Relaxed structures from a DFT study of CH2CH(CH)O adsorbed on Ir(211)

They can include metastable forms and reference structures, such as a clean host or a free molecule. Learned potentials proposed many of the starting structures, and made any amorphous part.

A slab (C3H4Ir72O), relaxed in rev-vdW-DF2 with the first 36 atoms held:
80
Lattice="10.5678 0 0 -2.1136 10.3543 0 0 0 25" pbc="T T F"
Ir 9.511 0.863 6
Ir 7.397 2.589 6
Ir 5.284 4.314 6
Ir 3.17 6.04 6
Ir 1.057 7.766 6
Ir -1.057 9.492 6
Ir 3.523 0 6.788
Ir 1.409 1.726 6.788
Ir -0.705 3.451 6.788
Ir 7.75 5.177 6.788
Ir 5.636 6.903 6.788
Ir 3.523 8.629 6.788
Ir 5.988 0.863 7.575
Ir 3.875 2.589 7.575
Ir 1.761 4.314 7.575
Ir -0.352 6.04 7.575
Ir 8.102 7.766 7.575
Ir 5.988 9.492 7.575
Ir 0 0 8.363
Ir 8.454 1.726 8.363
Ir 6.341 3.451 8.363
Ir 4.227 5.177 8.363
Ir 2.114 6.903 8.363
Ir 0 8.629 8.363
Ir 2.466 0.863 9.151
Ir 0.352 2.589 9.151
Ir 8.806 4.314 9.151
Ir 6.693 6.04 9.151
Ir 4.579 7.766 9.151
Ir 2.466 9.492 9.151
Ir 7.045 0 9.938
Ir 4.932 1.726 9.938
Ir 2.818 3.451 9.938
Ir 0.705 5.177 9.938
Ir -1.409 6.903 9.938
Ir 7.045 8.629 9.938
Ir 9.492 0.85 10.709
Ir 7.39 2.577 10.707
Ir 5.275 4.297 10.71
Ir 3.159 6.022 10.711
Ir 1.036 7.746 10.734
Ir -1.068 9.469 10.736
Ir 1.389 1.705 11.454
Ir 9.84 3.425 11.463
Ir 7.731 5.15 11.454
Ir 5.614 6.878 11.459
Ir 3.479 8.59 11.495
Ir 1.391 10.313 11.486
Ir 5.992 0.869 12.248
Ir 3.888 2.599 12.24
Ir 1.764 4.319 12.243
Ir -0.357 6.031 12.241
Ir 8.1 7.771 12.25
Ir 5.983 9.497 12.246
Ir 8.452 1.723 13.129
Ir 6.337 3.453 13.125
Ir 4.221 5.179 13.117
Ir 8.451 10.351 13.121
Ir 0.029 8.674 13.159
Ir 2.137 6.918 13.269
Ir 2.447 0.907 13.777
Ir 0.337 2.558 13.788
Ir 8.789 4.302 13.786
Ir 6.691 6.035 13.783
Ir 4.609 7.751 13.786
Ir 2.489 9.528 13.895
Ir 4.884 1.72 14.499
Ir 2.771 3.388 14.489
Ir 0.642 5.091 14.486
Ir 9.054 6.781 14.525
Ir 6.985 8.574 14.495
Ir 4.927 10.308 14.503
O -0.202 8.226 15.23
C 1.698 6.652 15.296
H 2.567 6.346 15.901
C 1.016 7.846 15.911
C 1.957 9.046 15.902
H 1.473 9.908 16.388
H 2.872 8.798 16.461
H 0.701 7.61 16.95

A slab (C3H4Ir72O), relaxed in rev-vdW-DF2 with the first 36 atoms held:
80
Lattice="10.5678 0 0 -2.1136 10.3543 0 0 0 25" pbc="T T F"
Ir 9.511 0.863 6
Ir 7.397 2.589 6
Ir 5.284 4.314 6
Ir 3.17 6.04 6
Ir 1.057 7.766 6
Ir -1.057 9.492 6
Ir 3.523 0 6.788
Ir 1.409 1.726 6.788
Ir -0.705 3.451 6.788
Ir 7.75 5.177 6.788
Ir 5.636 6.903 6.788
Ir 3.523 8.629 6.788
Ir 5.988 0.863 7.575
Ir 3.875 2.589 7.575
Ir 1.761 4.314 7.575
Ir -0.352 6.04 7.575
Ir 8.102 7.766 7.575
Ir 5.988 9.492 7.575
Ir 0 0 8.363
Ir 8.454 1.726 8.363
Ir 6.341 3.451 8.363
Ir 4.227 5.177 8.363
Ir 2.114 6.903 8.363
Ir 0 8.629 8.363
Ir 2.466 0.863 9.151
Ir 0.352 2.589 9.151
Ir 8.806 4.314 9.151
Ir 6.693 6.04 9.151
Ir 4.579 7.766 9.151
Ir 2.466 9.492 9.151
Ir 7.045 0 9.938
Ir 4.932 1.726 9.938
Ir 2.818 3.451 9.938
Ir 0.705 5.177 9.938
Ir -1.409 6.903 9.938
Ir 7.045 8.629 9.938
Ir 9.501 0.853 10.714
Ir 7.387 2.563 10.715
Ir 5.273 4.292 10.71
Ir 3.153 6.024 10.706
Ir 1.042 7.75 10.715
Ir -1.072 9.482 10.712
Ir 1.389 1.705 11.455
Ir 9.842 3.425 11.464
Ir 7.731 5.154 11.454
Ir 5.603 6.885 11.474
Ir 3.493 8.576 11.501
Ir 1.391 10.329 11.46
Ir 1.763 4.317 12.249
Ir -0.352 6.049 12.243
Ir 8.106 7.783 12.243
Ir 5.994 0.855 12.253
Ir 3.863 2.605 12.277
Ir 5.986 9.484 12.255
Ir 4.25 5.171 13.05
Ir 8.465 1.722 13.138
Ir 6.338 3.445 13.134
Ir 0.006 8.633 13.121
Ir -2.109 10.348 13.14
Ir 2.129 6.91 13.293
Ir 2.467 0.884 13.788
Ir 0.369 2.57 13.79
Ir 8.767 4.295 13.784
Ir 6.702 6.022 13.767
Ir 2.448 9.509 13.788
Ir 4.591 7.718 13.918
Ir 4.912 1.652 14.5
Ir 2.804 3.457 14.544
Ir 0.6 5.111 14.481
Ir 9.082 6.837 14.487
Ir 7.025 8.564 14.502
Ir 4.882 10.31 14.506
C 1.846 6.489 15.335
H 1.359 7.337 15.841
O 3.457 4.675 15.911
C 4.214 7.026 15.918
C 3.055 6.027 16.116
H 5.137 6.591 16.332
H 3.974 7.935 16.492
H 2.79 6.056 17.197

A slab (C3H4Ir72O), relaxed in rev-vdW-DF2 with the first 36 atoms held:
80
Lattice="10.5678 0 0 -2.1136 10.3543 0 0 0 25" pbc="T T F"
Ir 9.511 0.863 6
Ir 7.397 2.589 6
Ir 5.284 4.314 6
Ir 3.17 6.04 6
Ir 1.057 7.766 6
Ir -1.057 9.492 6
Ir 3.523 0 6.788
Ir 1.409 1.726 6.788
Ir -0.705 3.451 6.788
Ir 7.75 5.177 6.788
Ir 5.636 6.903 6.788
Ir 3.523 8.629 6.788
Ir 5.988 0.863 7.575
Ir 3.875 2.589 7.575
Ir 1.761 4.314 7.575
Ir -0.352 6.04 7.575
Ir 8.102 7.766 7.575
Ir 5.988 9.492 7.575
Ir 0 0 8.363
Ir 8.454 1.726 8.363
Ir 6.341 3.451 8.363
Ir 4.227 5.177 8.363
Ir 2.114 6.903 8.363
Ir 0 8.629 8.363
Ir 2.466 0.863 9.151
Ir 0.352 2.589 9.151
Ir 8.806 4.314 9.151
Ir 6.693 6.04 9.151
Ir 4.579 7.766 9.151
Ir 2.466 9.492 9.151
Ir 7.045 0 9.938
Ir 4.932 1.726 9.938
Ir 2.818 3.451 9.938
Ir 0.705 5.177 9.938
Ir -1.409 6.903 9.938
Ir 7.045 8.629 9.938
Ir 9.491 0.846 10.713
Ir 7.394 2.586 10.701
Ir 5.277 4.296 10.709
Ir 3.149 6.024 10.735
Ir 1.037 7.747 10.74
Ir -1.073 9.477 10.71
Ir 1.386 1.7 11.449
Ir 9.84 3.427 11.451
Ir 7.73 5.157 11.46
Ir 5.62 6.878 11.459
Ir 3.487 8.6 11.48
Ir 1.394 10.322 11.458
Ir 6.001 0.879 12.238
Ir 3.886 2.585 12.244
Ir 1.763 4.312 12.248
Ir -0.364 6.044 12.251
Ir 8.138 7.777 12.274
Ir 5.997 9.498 12.251
Ir 8.454 1.718 13.134
Ir 6.336 3.443 13.133
Ir 4.237 5.171 13.127
Ir 8.452 10.347 13.123
Ir 2.154 6.91 13.161
Ir -0.02 8.63 13.283
Ir 2.43 0.904 13.757
Ir 0.345 2.572 13.774
Ir 8.784 4.289 13.775
Ir 6.673 6.02 13.787
Ir 4.609 7.752 13.787
Ir 2.461 9.502 13.876
Ir 4.88 1.688 14.496
Ir 2.782 3.376 14.489
Ir 0.609 5.029 14.505
Ir 6.985 8.567 14.501
Ir 4.88 10.282 14.496
Ir 9.079 6.781 14.559
C 0.965 8.884 15.131
O 1.73 6.575 15.285
H 0.532 9.686 15.758
C 1.017 7.632 15.964
C -0.42 7.226 16.312
H -0.93 8.076 16.797
H 1.607 7.828 16.885
H -0.441 6.366 17
